Relaxed crystal structures

TmAu (Pm-3m), relaxed in PBE:
{"group": "Pm-3m", "cell": {"a": 3.552}, "sites": [["Tm", "1a", 0, 0, 0], ["Au", "1b", 0.5, 0.5, 0.5]]}

LiAu (Pm-3m), relaxed in PBE:
{"group": "Pm-3m", "cell": {"a": 3.126}, "sites": [["Li", "1a", 0, 0, 0], ["Au", "1b", 0.5, 0.5, 0.5]]}

ScGe (Pm-3m), relaxed in PBE:
{"group": "Pm-3m", "cell": {"a": 3.391}, "sites": [["Sc", "1a", 0, 0, 0], ["Ge", "1b", 0.5, 0.5, 0.5]]}

ZrAu (Pm-3m), relaxed in PBE:
{"group": "Pm-3m", "cell": {"a": 3.43}, "sites": [["Zr", "1a", 0, 0, 0], ["Au", "1b", 0.5, 0.5, 0.5]]}

MgAu (Pm-3m), relaxed in PBE:
{"group": "Pm-3m", "cell": {"a": 3.306}, "sites": [["Mg", "1a", 0, 0, 0], ["Au", "1b", 0.5, 0.5, 0.5]]}
